Relaxed structures from a DFT study of interstitial K at the intrinsic stacking fault on (111) in Ge (Fd-3m)

They can include metastable forms, forms that only their symmetry keeps from distorting, and reference structures, such as a clean host or a free molecule. Many lattices were held, and may come from another functional. Learned potentials proposed many of the starting structures, and made any amorphous part.

A periodic cell with the fault and a point defect at one site (192 Ge and 1 K atoms, charge +1), relaxed in r2SCAN:
193
Lattice="12.0491 -6.9566 0 0 13.9131 0 0 0 26.2725" pbc="T T T"
Ge 6.022 -3.477 2.437
Ge 10.041 -3.479 2.437
Ge -0.001 0 2.438
Ge 4.015 0.002 2.441
Ge 8.031 0 2.438
Ge 2.009 3.477 2.441
Ge 6.021 3.477 2.441
Ge 10.038 3.478 2.437
Ge 0 6.954 2.437
Ge 4.015 6.955 2.438
Ge 8.031 6.955 2.437
Ge 2.008 10.436 2.437
Ge 8.032 -4.638 3.243
Ge -0.001 9.275 3.243
Ge 2.008 -1.159 3.254
Ge 6.023 -1.158 3.254
Ge 10.04 -1.16 3.251
Ge 0 2.319 3.254
Ge 4.015 2.319 3.261
Ge 8.031 2.319 3.254
Ge 2.008 5.796 3.254
Ge 6.023 5.796 3.254
Ge 10.04 5.797 3.251
Ge 4.016 9.275 3.251
Ge 8.032 -4.638 5.696
Ge 12.048 -4.638 5.713
Ge 2.007 -1.16 5.713
Ge 6.024 -1.16 5.712
Ge 10.041 -1.16 5.708
Ge 4.015 2.319 5.72
Ge 8.032 2.319 5.712
Ge 2.008 5.798 5.712
Ge 6.024 5.798 5.712
Ge 10.039 5.797 5.708
Ge -0.001 9.275 5.696
Ge 4.016 9.276 5.708
Ge 4.016 -2.32 6.525
Ge 8.034 -2.324 6.516
Ge 2.006 1.159 6.532
Ge 6.026 1.159 6.532
Ge 10.045 1.161 6.516
Ge -0.001 4.638 6.525
Ge 4.016 4.64 6.532
Ge 8.033 4.638 6.526
Ge 12.047 4.633 6.517
Ge 2.004 8.12 6.516
Ge 6.028 8.12 6.517
Ge 10.035 8.118 6.517
Ge 8.036 -2.332 8.969
Ge 12.045 -2.317 8.981
Ge 2.003 1.157 8.991
Ge 6.027 1.157 8.99
Ge 10.053 1.161 8.969
Ge 4.016 4.641 8.991
Ge 8.036 4.64 8.981
Ge 12.043 4.625 8.969
Ge 1.999 8.126 8.969
Ge 6.031 8.126 8.969
Ge 10.026 8.118 8.969
Ge 4.015 11.59 8.981
Ge 6.027 -3.474 9.805
Ge 10.043 -3.483 9.805
Ge 4.016 -0.006 9.801
Ge 8.052 -0.011 9.766
Ge 2.002 3.481 9.801
Ge 6.03 3.481 9.802
Ge 10.039 3.473 9.805
Ge 12.028 6.945 9.767
Ge 0.005 6.957 9.805
Ge 4.016 6.979 9.767
Ge 8.027 6.958 9.805
Ge 2.005 10.439 9.805
Ge 8.141 -0.061 12.229
Ge 11.942 6.895 12.23
Ge 4.017 7.081 12.23
Ge 6.035 -3.466 12.282
Ge 10.046 -3.491 12.281
Ge 4.017 -0.034 12.273
Ge 1.979 3.496 12.274
Ge 6.054 3.496 12.275
Ge 10.037 3.465 12.282
Ge 0.016 6.96 12.281
Ge 8.019 6.96 12.282
Ge 1.999 10.447 12.281
Ge 8.049 -2.341 13.12
Ge 12.033 -2.31 13.118
Ge 1.857 1.072 13.064
Ge 6.175 1.071 13.063
Ge 10.068 1.157 13.119
Ge 8.048 4.646 13.118
Ge 12.033 4.615 13.12
Ge 4.015 4.812 13.063
Ge 1.997 8.141 13.12
Ge 6.036 8.141 13.12
Ge 10.013 8.114 13.12
Ge 4.016 11.577 13.119
K 4.016 2.319 14.354
Ge 8.048 -2.341 15.596
Ge 12.033 -2.309 15.594
Ge 10.067 1.159 15.596
Ge 8.048 4.647 15.595
Ge 12.034 4.616 15.596
Ge 1.997 8.14 15.596
Ge 6.037 8.14 15.596
Ge 10.014 8.115 15.596
Ge 4.017 11.576 15.595
Ge 1.86 1.074 15.656
Ge 6.173 1.074 15.655
Ge 4.016 4.81 15.655
Ge 6.034 -3.468 16.431
Ge 10.047 -3.489 16.431
Ge 4.017 -0.034 16.438
Ge 1.979 3.497 16.439
Ge 6.054 3.496 16.438
Ge 10.037 3.468 16.43
Ge 0.013 6.96 16.43
Ge 8.021 6.959 16.431
Ge 2.001 10.446 16.431
Ge 8.138 -0.06 16.483
Ge 11.944 6.896 16.484
Ge 4.017 7.078 16.484
Ge 6.026 -3.478 18.888
Ge 10.039 -3.481 18.888
Ge 4.015 -0.005 18.892
Ge 8.051 -0.012 18.928
Ge 2.003 3.48 18.893
Ge 6.028 3.48 18.892
Ge 10.041 3.475 18.888
Ge 12.028 6.945 18.928
Ge 0.001 6.959 18.888
Ge 4.015 6.979 18.928
Ge 8.029 6.959 18.888
Ge 2.004 10.435 18.888
Ge 8.032 -4.637 19.709
Ge 12.044 -4.638 19.71
Ge 6.026 -1.163 19.71
Ge 10.058 -1.169 19.726
Ge 4.016 2.319 19.698
Ge 8.037 2.318 19.71
Ge 2.006 5.801 19.71
Ge 6.026 5.801 19.71
Ge 10.022 5.787 19.726
Ge -0.001 9.275 19.708
Ge 4.016 9.296 19.726
Ge 2.005 12.75 19.71
Ge 12.046 -4.64 22.168
Ge 6.024 -1.16 22.168
Ge 10.048 -1.165 22.179
Ge 4.015 2.318 22.159
Ge 8.032 2.317 22.168
Ge 12.048 2.318 22.166
Ge 2.008 5.798 22.169
Ge 6.022 5.798 22.168
Ge 10.03 5.792 22.179
Ge 4.015 9.286 22.179
Ge 8.031 9.275 22.167
Ge 2.005 12.753 22.168
Ge 4.015 -2.311 22.99
Ge 8.034 -2.319 22.984
Ge 2.008 1.16 22.979
Ge 6.023 1.16 22.979
Ge 10.042 1.158 22.983
Ge 0.006 4.633 22.99
Ge 4.016 4.636 22.979
Ge 8.025 4.633 22.99
Ge 12.046 4.637 22.983
Ge 2.008 8.118 22.983
Ge 6.023 8.118 22.984
Ge 10.038 8.114 22.984
Ge 4.014 -2.315 25.444
Ge 8.031 -2.32 25.44
Ge 2.007 1.159 25.437
Ge 6.022 1.159 25.437
Ge 10.04 1.158 25.44
Ge 0.002 4.635 25.444
Ge 4.014 4.636 25.437
Ge 8.027 4.635 25.444
Ge 12.047 4.637 25.44
Ge 2.007 8.116 25.44
Ge 6.023 8.116 25.441
Ge 10.039 8.115 25.44
Ge 6.022 -3.477 26.254
Ge 10.041 -3.479 26.254
Ge 0 0 26.254
Ge 4.015 0.003 26.257
Ge 8.03 0 26.253
Ge 2.01 3.476 26.257
Ge 6.02 3.476 26.256
Ge 10.038 3.478 26.254
Ge 0 6.955 26.253
Ge 4.015 6.955 26.253
Ge 8.03 6.955 26.254
Ge 2.007 10.436 26.254

A periodic cell with the fault and a point defect at one site (192 Ge and 1 K atoms, charge +1), relaxed in r2SCAN:
193
Lattice="12.0491 -6.9566 0 0 13.9131 0 0 0 26.2725" pbc="T T T"
Ge 6.028 -3.482 2.431
Ge 10.047 -3.483 2.433
Ge 0.005 -0.004 2.433
Ge 4.015 -0.001 2.424
Ge 8.036 -0.003 2.431
Ge 2.013 3.473 2.433
Ge 6.032 3.475 2.431
Ge 10.046 3.472 2.431
Ge 0.005 6.945 2.424
Ge 4.023 6.953 2.431
Ge 8.044 6.956 2.424
Ge 2.013 10.428 2.431
Ge 8.038 -4.64 3.245
Ge 6.021 -1.158 3.235
Ge 10.045 -1.164 3.244
Ge 4.023 2.316 3.245
Ge 8.038 2.315 3.248
Ge 2.015 5.793 3.245
Ge 6.039 5.799 3.235
Ge 10.047 5.793 3.245
Ge 0.006 9.261 3.235
Ge 4.022 9.272 3.248
Ge 2.013 12.749 3.245
Ge 0.006 2.315 3.252
Ge 6.011 -1.153 5.688
Ge 10.043 -1.16 5.703
Ge 0.005 2.314 5.713
Ge 4.026 2.315 5.703
Ge 8.038 2.315 5.706
Ge 2.016 5.796 5.703
Ge 6.047 5.803 5.688
Ge 10.044 5.789 5.703
Ge 0.005 9.25 5.688
Ge 4.021 9.271 5.706
Ge 8.033 9.271 5.703
Ge 2.015 12.745 5.703
Ge 8.018 -2.311 6.484
Ge 2.018 1.153 6.518
Ge 6.031 1.159 6.525
Ge 10.043 1.155 6.525
Ge 0.005 4.638 6.518
Ge 4.041 4.645 6.485
Ge 8.04 4.632 6.526
Ge 2.017 8.111 6.525
Ge 6.029 8.115 6.525
Ge 10.043 8.11 6.519
Ge 0.005 11.568 6.485
Ge 4.019 11.588 6.526
Ge 7.93 -2.262 8.929
Ge 4.126 4.695 8.93
Ge 0.004 11.467 8.93
Ge 2.041 1.139 8.972
Ge 10.036 1.144 8.983
Ge 6.022 1.168 8.983
Ge 8.05 4.632 8.983
Ge 0.003 4.668 8.972
Ge 2.02 8.101 8.983
Ge 6.034 8.124 8.983
Ge 10.015 8.095 8.973
Ge 4.006 11.59 8.983
Ge 9.896 -3.396 9.757
Ge 4.035 -0.012 9.819
Ge 8.021 0.019 9.818
Ge 10.033 3.449 9.818
Ge 6.056 3.477 9.818
Ge 2.16 3.561 9.757
Ge 8.022 6.944 9.819
Ge 0.004 6.97 9.819
Ge 4.037 6.976 9.819
Ge 2.024 10.406 9.818
Ge 6.001 10.434 9.818
Ge 0.005 13.738 9.757
K 0.005 2.314 11.059
Ge 9.894 -3.394 12.349
Ge 4.036 -0.011 12.296
Ge 8.021 0.021 12.294
Ge 6.057 3.478 12.295
Ge 10.033 3.45 12.295
Ge 8.022 6.945 12.296
Ge 0.004 6.972 12.295
Ge 4.037 6.977 12.295
Ge 2.025 10.406 12.295
Ge 6.001 10.434 12.295
Ge 2.163 3.563 12.35
Ge 0.006 13.735 12.351
Ge 2.041 1.139 13.142
Ge 10.035 1.145 13.135
Ge 6.023 1.17 13.134
Ge 8.05 4.632 13.134
Ge 0.003 4.668 13.14
Ge 2.021 8.101 13.135
Ge 6.033 8.126 13.134
Ge 10.016 8.096 13.14
Ge 4.005 11.589 13.134
Ge 7.929 -2.26 13.185
Ge 4.127 4.696 13.186
Ge 0.004 11.466 13.186
Ge 8.017 -2.31 15.648
Ge 2.018 1.153 15.614
Ge 6.027 1.161 15.611
Ge 10.042 1.154 15.611
Ge 0.004 4.642 15.613
Ge 4.04 4.647 15.649
Ge 8.041 4.634 15.611
Ge 2.015 8.11 15.611
Ge 6.03 8.118 15.611
Ge 10.039 8.11 15.612
Ge 0.004 11.568 15.649
Ge 4.016 11.591 15.611
Ge 10.042 -3.479 16.423
Ge 4.025 -0.004 16.434
Ge 8.033 0.01 16.446
Ge 2.016 3.478 16.423
Ge 6.042 3.474 16.446
Ge 10.037 3.467 16.446
Ge 0.005 6.958 16.434
Ge 4.025 6.967 16.447
Ge 8.034 6.952 16.434
Ge 2.022 10.423 16.447
Ge 6.017 10.43 16.446
Ge 0.005 13.907 16.423
Ge 10.042 -3.48 18.881
Ge 4.021 -0.004 18.89
Ge 8.035 0.002 18.899
Ge 2.013 3.477 18.882
Ge 6.033 3.474 18.899
Ge 10.04 3.472 18.899
Ge 0.003 6.955 18.89
Ge 4.021 6.958 18.899
Ge 8.035 6.953 18.889
Ge 2.016 10.428 18.899
Ge 6.023 10.43 18.899
Ge 0.003 13.908 18.881
Ge 8.037 -4.641 19.701
Ge 2.012 -1.162 19.702
Ge 6.028 -1.162 19.707
Ge 10.045 -1.162 19.701
Ge 0.004 2.316 19.693
Ge 4.02 2.316 19.702
Ge 8.037 2.316 19.719
Ge 2.012 5.795 19.702
Ge 6.029 5.794 19.707
Ge 10.045 5.794 19.702
Ge 0.004 9.272 19.707
Ge 4.02 9.272 19.719
Ge 8.037 -4.64 22.159
Ge 2.011 -1.162 22.16
Ge 6.028 -1.162 22.164
Ge 10.045 -1.163 22.16
Ge 0.004 2.316 22.151
Ge 4.019 2.316 22.16
Ge 8.037 2.316 22.172
Ge 2.012 5.793 22.16
Ge 6.029 5.794 22.164
Ge 10.046 5.794 22.16
Ge 0.004 9.272 22.164
Ge 4.021 9.272 22.172
Ge 10.047 -5.799 22.971
Ge 4.02 -2.32 22.978
Ge 8.038 -2.322 22.976
Ge 2.011 1.158 22.971
Ge 6.027 1.157 22.978
Ge 10.046 1.155 22.978
Ge 0.005 4.633 22.971
Ge 4.021 4.635 22.976
Ge 8.039 4.636 22.978
Ge 2.012 8.112 22.978
Ge 6.031 8.113 22.978
Ge 0.005 11.592 22.976
Ge 10.048 -5.799 25.428
Ge 4.02 -2.322 25.434
Ge 8.038 -2.323 25.433
Ge 2.01 1.157 25.428
Ge 6.028 1.156 25.433
Ge 10.046 1.154 25.434
Ge 0.005 4.631 25.428
Ge 4.021 4.634 25.433
Ge 8.039 4.635 25.434
Ge 2.013 8.111 25.434
Ge 6.031 8.112 25.434
Ge 0.005 11.591 25.433
Ge 6.03 -3.481 26.247
Ge 10.047 -3.482 26.247
Ge 0.005 -0.002 26.247
Ge 4.018 -0.001 26.242
Ge 8.037 -0.003 26.246
Ge 2.013 3.475 26.247
Ge 6.03 3.475 26.246
Ge 10.047 3.474 26.247
Ge 0.005 6.949 26.242
Ge 4.023 6.953 26.247
Ge 8.042 6.955 26.242
Ge 2.013 10.431 26.247

A periodic cell with the fault and a point defect at one site (192 Ge and 1 K atoms, charge +1), relaxed in r2SCAN:
193
Lattice="12.0491 -6.9566 0 0 13.9131 0 0 0 26.2725" pbc="T T T"
K 2.006 1.159 1.614
Ge 10.008 -3.46 2.441
Ge 8.068 0.003 2.434
Ge 12.027 0.031 2.434
Ge 10.022 3.445 2.433
Ge 6.055 3.497 2.441
Ge 4.036 6.988 2.434
Ge 7.994 6.959 2.433
Ge 2.007 10.398 2.441
Ge 6.039 10.401 2.434
Ge 4.205 -0.11 2.52
Ge 2.006 3.698 2.52
Ge 11.857 6.847 2.519
Ge 11.977 -4.597 3.327
Ge 6.166 -1.242 3.329
Ge 10.054 -1.152 3.274
Ge 8.031 2.303 3.275
Ge 12.034 2.328 3.274
Ge 4.086 2.36 3.327
Ge 9.897 5.715 3.329
Ge 6.009 5.805 3.274
Ge 2.007 5.962 3.329
Ge 4.029 9.285 3.274
Ge 8.033 9.26 3.274
Ge 2.007 12.671 3.327
Ge 10.04 -1.156 5.735
Ge 8.033 2.317 5.735
Ge 12.043 2.317 5.735
Ge 6.022 5.801 5.735
Ge 4.017 9.274 5.735
Ge 8.028 9.273 5.734
Ge 12.032 -4.63 5.77
Ge 6.044 -1.172 5.777
Ge 4.03 2.327 5.77
Ge 2.006 5.821 5.777
Ge 10.018 5.785 5.777
Ge 2.006 12.736 5.769
Ge 2.007 1.159 6.548
Ge 8.05 -2.33 6.575
Ge 12.044 -2.307 6.568
Ge 6.036 1.156 6.568
Ge 10.039 1.159 6.556
Ge 8.013 4.628 6.576
Ge 12.039 4.628 6.567
Ge 4.018 4.651 6.567
Ge 2.006 8.138 6.575
Ge 6.023 8.117 6.556
Ge 10.027 8.113 6.567
Ge 4.024 11.585 6.568
Ge 8.041 -2.325 9.024
Ge 12.048 -2.313 9.02
Ge 2.006 1.159 9.005
Ge 6.027 1.156 9.02
Ge 10.038 1.159 9.011
Ge 4.013 4.644 9.02
Ge 8.02 4.632 9.025
Ge 12.041 4.634 9.019
Ge 2.006 8.127 9.025
Ge 6.022 8.115 9.011
Ge 10.034 8.112 9.019
Ge 4.02 11.591 9.019
Ge 12.048 -6.957 9.828
Ge 6.028 -3.481 9.833
Ge 10.046 -3.482 9.838
Ge 4.015 0 9.828
Ge 8.035 -0.003 9.834
Ge 12.047 0.006 9.834
Ge 2.007 3.478 9.828
Ge 6.016 3.475 9.839
Ge 10.034 3.476 9.834
Ge 4.015 6.962 9.834
Ge 8.026 6.954 9.834
Ge 2.006 10.442 9.838
Ge 6.025 -3.479 12.304
Ge 10.042 -3.479 12.308
Ge 0 0.001 12.301
Ge 4.015 0.001 12.301
Ge 8.034 0.001 12.305
Ge 12.048 0.002 12.305
Ge 2.008 3.478 12.301
Ge 6.022 3.478 12.309
Ge 10.039 3.477 12.305
Ge 4.017 6.959 12.305
Ge 8.031 6.957 12.305
Ge 2.008 10.437 12.308
Ge 4.016 -2.318 13.123
Ge 8.031 -2.318 13.122
Ge 2.007 1.159 13.124
Ge 6.022 1.158 13.124
Ge 10.039 1.159 13.128
Ge 0 4.638 13.124
Ge 4.013 4.638 13.124
Ge 8.032 4.638 13.123
Ge 12.046 4.638 13.123
Ge 2.007 8.115 13.123
Ge 6.023 8.116 13.128
Ge 10.04 8.115 13.123
Ge 10.041 -5.796 15.595
Ge 4.016 -2.318 15.594
Ge 8.029 -2.316 15.592
Ge 2.008 1.16 15.597
Ge 6.025 1.16 15.595
Ge 10.041 1.16 15.6
Ge 0 4.638 15.595
Ge 4.017 4.638 15.595
Ge 8.037 4.64 15.593
Ge 2.009 8.112 15.593
Ge 6.025 8.117 15.599
Ge 0 11.595 15.595
Ge 6.024 -3.476 16.412
Ge 10.037 -3.474 16.403
Ge 0 0.001 16.412
Ge 4.018 0 16.412
Ge 8.032 0.002 16.413
Ge 2.009 3.48 16.412
Ge 6.03 3.482 16.404
Ge 10.043 3.48 16.413
Ge 0.001 6.956 16.412
Ge 4.018 6.956 16.413
Ge 8.035 6.958 16.412
Ge 2.009 10.43 16.403
Ge 6.022 -3.478 18.865
Ge 10.031 -3.472 18.853
Ge 4.02 -0.001 18.865
Ge 8.032 0.002 18.866
Ge 2.009 3.481 18.866
Ge 6.036 3.485 18.853
Ge 10.044 3.479 18.866
Ge 0 6.955 18.865
Ge 4.018 6.955 18.866
Ge 8.035 6.959 18.865
Ge 12.047 6.955 18.865
Ge 2.008 10.423 18.853
Ge 8.03 -4.635 19.676
Ge 12.037 -4.63 19.657
Ge 6.027 -1.16 19.681
Ge 10.038 -1.157 19.676
Ge 4.031 2.327 19.657
Ge 8.037 2.321 19.677
Ge 2.009 5.799 19.682
Ge 6.029 5.8 19.676
Ge 10.041 5.797 19.681
Ge 0.001 9.272 19.677
Ge 4.017 9.272 19.676
Ge 2.009 12.739 19.656
Ge 8.026 -4.635 22.132
Ge 12.018 -4.619 22.107
Ge 6.03 -1.163 22.139
Ge 10.034 -1.155 22.132
Ge 4.049 2.337 22.106
Ge 8.04 2.323 22.133
Ge 12.048 2.311 22.133
Ge 2.008 5.803 22.139
Ge 6.031 5.802 22.132
Ge 10.036 5.794 22.139
Ge 4.016 9.267 22.133
Ge 2.009 12.717 22.106
Ge 2.01 1.16 22.784
Ge 12.044 -2.308 22.946
Ge 6.038 1.159 22.947
Ge 4.023 4.649 22.946
Ge 12.043 4.627 22.946
Ge 10.029 8.116 22.946
Ge 4.024 11.584 22.946
Ge 8.036 -2.321 22.962
Ge 10.041 1.159 22.96
Ge 8.031 4.637 22.962
Ge 2.008 8.119 22.962
Ge 6.025 8.117 22.96
Ge 2.007 1.159 25.19
Ge 8.041 -2.325 25.422
Ge 12.026 -2.287 25.403
Ge 6.063 1.162 25.403
Ge 10.039 1.159 25.421
Ge 8.022 4.632 25.422
Ge 12.031 4.602 25.402
Ge 4.037 4.67 25.403
Ge 2.007 8.127 25.422
Ge 6.023 8.116 25.421
Ge 10.002 8.119 25.402
Ge 4.032 11.558 25.403
Ge 6.042 -3.488 26.245
Ge 10.047 -3.482 26.249
Ge 4.091 -0.044 26.187
Ge 8.049 -0.011 26.245
Ge 6.018 3.475 26.249
Ge 10.023 3.469 26.245
Ge 2.008 3.566 26.187
Ge 8.016 6.947 26.244
Ge 11.973 6.912 26.186
Ge -0.001 6.976 26.245
Ge 4.015 6.977 26.245
Ge 2.008 10.442 26.249

A periodic cell with the fault and a point defect at one site (192 Ge and 1 K atoms, charge +1), relaxed in r2SCAN:
193
Lattice="12.0491 -6.9566 0 0 13.9131 0 0 0 26.2725" pbc="T T T"
K 4.015 2.316 0.802
Ge 10.022 -3.471 2.441
Ge 0.002 0.001 2.437
Ge 8.026 0.001 2.437
Ge 12.031 0.008 2.441
Ge 10.055 3.486 2.44
Ge 4.014 6.95 2.437
Ge 8.047 6.964 2.441
Ge 2.006 10.415 2.441
Ge 6.022 10.414 2.44
Ge 4.015 -0.09 2.5
Ge 1.93 3.521 2.5
Ge 6.099 3.521 2.501
Ge 12.009 -4.643 3.284
Ge 6.046 -1.192 3.284
Ge 10.031 -1.156 3.264
Ge 8.07 2.313 3.284
Ge 12.048 2.317 3.265
Ge 1.991 5.831 3.284
Ge 6.039 5.832 3.284
Ge 10.047 5.8 3.264
Ge 4.014 9.265 3.264
Ge 8.031 9.274 3.265
Ge 1.984 12.721 3.284
Ge 4.016 2.318 3.497
Ge 12.035 -4.639 5.741
Ge 6.031 -1.171 5.741
Ge 10.039 -1.159 5.724
Ge 8.045 2.318 5.741
Ge 2.001 5.808 5.741
Ge 6.03 5.808 5.741
Ge 10.041 5.797 5.724
Ge -0.001 9.275 5.726
Ge 4.015 9.274 5.724
Ge 8.032 9.275 5.726
Ge 2 12.742 5.741
Ge 4.016 2.318 5.904
Ge 12.045 -2.317 6.547
Ge 8.036 4.64 6.547
Ge 4.016 11.59 6.547
Ge 8.04 -2.323 6.553
Ge 1.976 1.141 6.58
Ge 6.056 1.141 6.58
Ge 10.048 1.155 6.553
Ge 12.041 4.633 6.553
Ge 4.016 4.674 6.58
Ge 2.008 8.125 6.553
Ge 6.024 8.125 6.553
Ge 10.033 8.111 6.553
Ge 8.037 -2.322 9.007
Ge 12.047 -2.318 9.002
Ge 1.994 1.152 9.027
Ge 6.038 1.152 9.027
Ge 10.045 1.157 9.007
Ge 8.034 4.639 9.002
Ge 12.044 4.635 9.006
Ge 4.016 4.653 9.027
Ge 2.007 8.121 9.007
Ge 6.024 8.121 9.007
Ge 10.036 8.113 9.007
Ge 4.016 11.592 9.002
Ge 6.026 -3.475 9.823
Ge 10.043 -3.481 9.823
Ge 4.017 -0.003 9.822
Ge 8.045 -0.006 9.834
Ge 2.006 3.48 9.822
Ge 6.028 3.48 9.822
Ge 10.04 3.476 9.823
Ge 0.004 6.957 9.823
Ge 4.016 6.971 9.834
Ge 8.03 6.957 9.823
Ge 12.038 6.95 9.834
Ge 2.007 10.439 9.823
Ge 6.026 -3.475 12.296
Ge 10.044 -3.478 12.296
Ge 4.019 0 12.294
Ge 8.039 -0.001 12.303
Ge 2.009 3.481 12.294
Ge 6.028 3.481 12.294
Ge 10.042 3.479 12.295
Ge 0.004 6.957 12.295
Ge 4.019 6.963 12.303
Ge 8.034 6.957 12.296
Ge 12.047 6.956 12.303
Ge 2.01 10.438 12.295
Ge 10.039 -5.796 13.117
Ge 4.017 -2.317 13.117
Ge 8.035 -2.32 13.117
Ge 2.009 1.16 13.112
Ge 6.026 1.16 13.112
Ge 10.045 1.161 13.117
Ge 0.001 4.638 13.117
Ge 4.018 4.639 13.112
Ge 8.034 4.639 13.117
Ge 2.008 8.119 13.117
Ge 6.028 8.119 13.117
Ge 0 11.593 13.117
Ge 10.043 -5.794 15.588
Ge 4.018 -2.317 15.589
Ge 8.034 -2.318 15.587
Ge 2.012 1.162 15.584
Ge 6.025 1.162 15.584
Ge 10.043 1.162 15.587
Ge 0.002 4.639 15.589
Ge 4.019 4.637 15.584
Ge 8.035 4.639 15.59
Ge 2.01 8.117 15.587
Ge 6.028 8.117 15.587
Ge 0.003 11.595 15.587
Ge 6.028 -3.478 16.403
Ge 10.042 -3.475 16.403
Ge 0.006 0.003 16.398
Ge 4.019 0.003 16.404
Ge 8.033 0.004 16.398
Ge 2.012 3.48 16.404
Ge 6.027 3.48 16.404
Ge 10.046 3.481 16.403
Ge 0.002 6.959 16.403
Ge 4.02 6.956 16.398
Ge 8.037 6.959 16.403
Ge 2.011 10.435 16.403
Ge 0.007 0.004 18.849
Ge 8.027 0.004 18.849
Ge 4.017 6.949 18.849
Ge 10.037 -3.475 18.855
Ge 4.017 0 18.858
Ge 12.045 0.003 18.855
Ge 2.009 3.478 18.859
Ge 6.024 3.478 18.859
Ge 10.046 3.481 18.855
Ge 8.038 6.959 18.855
Ge 2.009 10.429 18.855
Ge 6.025 10.429 18.854
Ge 8.034 -4.637 19.673
Ge 12.046 -4.633 19.664
Ge 6.024 -1.165 19.663
Ge 10.032 -1.153 19.659
Ge 4.017 2.319 19.678
Ge 8.038 2.323 19.664
Ge 2.004 5.799 19.663
Ge 6.031 5.8 19.664
Ge 10.052 5.803 19.659
Ge 0.001 9.276 19.673
Ge 4.017 9.264 19.659
Ge 2.01 12.748 19.664
Ge 12.036 -4.636 22.118
Ge 6.026 -1.173 22.118
Ge 10.02 -1.15 22.112
Ge 4.015 2.318 22.137
Ge 8.044 2.321 22.118
Ge 1.998 5.804 22.118
Ge 6.032 5.805 22.119
Ge 10.059 5.807 22.111
Ge -0.001 9.274 22.13
Ge 4.015 9.252 22.111
Ge 8.032 9.274 22.131
Ge 2.004 12.74 22.118
Ge 12.027 -2.308 22.909
Ge 1.993 1.15 22.917
Ge 6.038 1.15 22.916
Ge 8.053 4.649 22.909
Ge 4.015 4.653 22.917
Ge 4.015 11.568 22.908
Ge 10.038 -5.795 22.951
Ge 8.03 -2.323 22.951
Ge 10.042 1.161 22.951
Ge 2.004 8.115 22.951
Ge 6.027 8.116 22.951
Ge 0 11.59 22.951
Ge 10.04 -5.783 25.411
Ge 8.015 -2.328 25.411
Ge 11.904 -2.239 25.356
Ge 1.934 1.116 25.359
Ge 6.093 1.116 25.358
Ge 10.037 1.173 25.411
Ge 4.014 4.717 25.359
Ge 8.173 4.718 25.356
Ge 1.992 8.104 25.411
Ge 6.035 8.104 25.411
Ge 4.013 11.427 25.355
Ge 0.012 11.585 25.411
Ge 4.014 -0.222 26.167
Ge 8.062 -0.021 26.245
Ge 1.816 3.586 26.168
Ge 6.212 3.586 26.167
Ge 12.015 6.936 26.246
Ge 4.014 6.991 26.245
Ge 10.001 -3.482 26.252
Ge 12.03 0.031 26.252
Ge 10.077 3.474 26.252
Ge 8.048 6.988 26.252
Ge 1.985 10.401 26.252
Ge 6.043 10.401 26.252
